Relaxed surfaces of MoB4 (R-3m)

Miller indices refer to the conventional cell with roughly a = 3.0 Å, c = 16.5 Å. A slab's termination, or an adsorbate's site, needn't be the most stable one. Unless it was free, the lattice is the bulk crystal's, which may come from another functional.

A (10-11) slab (24 B and 6 Mo atoms), relaxed in r2SCAN+rVV10:
30
Lattice="2.9388 0 0 -1.4694 5.5638 0 0 0 28.3683" pbc="T T F"
B 0.002 3.907 7.343
B 0.002 2.284 7.632
Mo 1.472 5.517 7.942
B 1.471 3.294 8.223
B 1.471 1.604 8.4
B 1.471 4.31 9.778
B 1.471 2.631 10.078
Mo 1.471 0.388 10.412
B 0.001 3.706 10.756
B 0.002 2.031 11.013
B 0.001 4.704 12.314
B 0.001 3.024 12.585
Mo 0.001 0.778 12.923
B 1.47 4.092 13.271
B 1.47 2.413 13.533
B 1.469 5.091 14.835
B 1.469 3.412 15.097
Mo 1.469 1.162 15.445
B -0.001 4.48 15.783
B -0.001 2.8 16.055
B -0.002 5.473 17.355
B -0.001 3.798 17.612
Mo -0.002 1.553 17.957
B 1.468 4.874 18.29
B 1.468 3.194 18.591
B -0.002 0.336 19.968
B 1.468 4.21 20.146
Mo 1.467 1.987 20.427
B -0.002 5.22 20.737
B -0.002 3.598 21.025

A (01-12) slab (24 B and 6 Mo atoms), relaxed in r2SCAN+rVV10:
30
Lattice="2.9388 0 0 0 5.7545 0 0 0 29.2604" pbc="T T F"
B 0 3.453 7.74
B 1.469 2.704 7.969
Mo 1.469 4.886 8.547
B 1.469 1.402 9.195
B 0 0.464 9.713
B 1.469 3.012 9.747
B 0 2.04 10.346
Mo 0 4.264 10.955
B 0 0.672 11.64
B 0 2.285 12.153
B 1.469 5.46 12.23
B 1.469 1.324 12.755
Mo 1.469 3.497 13.418
B 1.469 5.676 14.08
B 1.469 1.545 14.593
B 0 4.711 14.668
B 0 0.58 15.18
Mo 0 2.759 15.842
B 0 4.932 16.505
B 0 0.796 17.03
B 1.469 3.971 17.107
B 1.469 5.584 17.62
Mo 1.469 1.992 18.305
B 1.469 4.216 18.915
B 1.469 0.038 19.547
B 0 3.244 19.513
B 0 4.855 20.065
Mo 0 1.37 20.713
B 0 3.552 21.291
B 1.469 2.803 21.52

A (10-17) slab (24 B and 6 Mo atoms), relaxed in r2SCAN+rVV10:
30
Lattice="2.9388 0 0 -1.4694 8.0933 0 0 0 26.5575" pbc="T T F"
B 1.469 1.646 8.383
B 0 2.381 8.836
B 1.469 3.283 8.945
Mo 0 0.054 9.032
B 0 6.534 9.509
B 0 3.869 9.755
B 1.469 6.516 10.556
B 0 5.31 10.713
Mo 1.469 1.824 10.75
B 0 0.192 11.228
B 1.469 5.42 11.86
B 1.469 0.323 12.349
Mo 0 3.75 12.412
B 1.469 7.128 12.507
B 1.47 2.071 12.962
B 0 7.266 13.596
B 0 2.209 14.051
Mo 1.47 5.588 14.146
B 1.469 0.921 14.209
B 0 3.917 14.698
B 0 1.052 15.33
B 1.47 4.028 15.844
Mo 0 7.513 15.807
B 0 2.822 16.001
B 1.47 5.468 16.803
B 1.47 2.803 17.049
Mo 0 1.19 17.526
B 0 6.054 17.613
B 1.47 6.956 17.722
B 0 7.691 18.175

A (10-14) slab (24 B and 6 Mo atoms), relaxed in r2SCAN+rVV10 with the first 10 atoms held:
30
Lattice="2.9388 0 0 0 6.4615 0 0 0 26.6807" pbc="T T F"
B 0 0.407 11.622
Mo 1.469 5.125 11.701
B 0 3.381 11.78
B 0 1.932 12.674
B 1.469 3.193 12.893
B 1.469 1.744 13.788
Mo 0 0 13.867
B 1.469 4.718 13.946
B 1.469 3.269 14.84
B 0 4.529 15.059
B 0 4.192 7.327
B 0 0.76 7.425
Mo 1.469 2.451 7.435
B 0 5.698 8.255
B 1.469 0.454 8.399
B 1.469 5.575 9.44
Mo 0 3.793 9.547
B 1.469 2.027 9.574
B 1.469 0.586 10.512
B 0 1.836 10.7
Mo 1.469 1.347 16
B 0 3.08 15.981
B 0 6.033 16.138
B 0 4.585 17.007
B 1.469 5.814 17.184
Mo 0 2.673 18.126
B 1.469 4.411 18.204
B 1.469 1.031 18.479
B 1.469 5.909 19.021
B 0 0.389 19.054
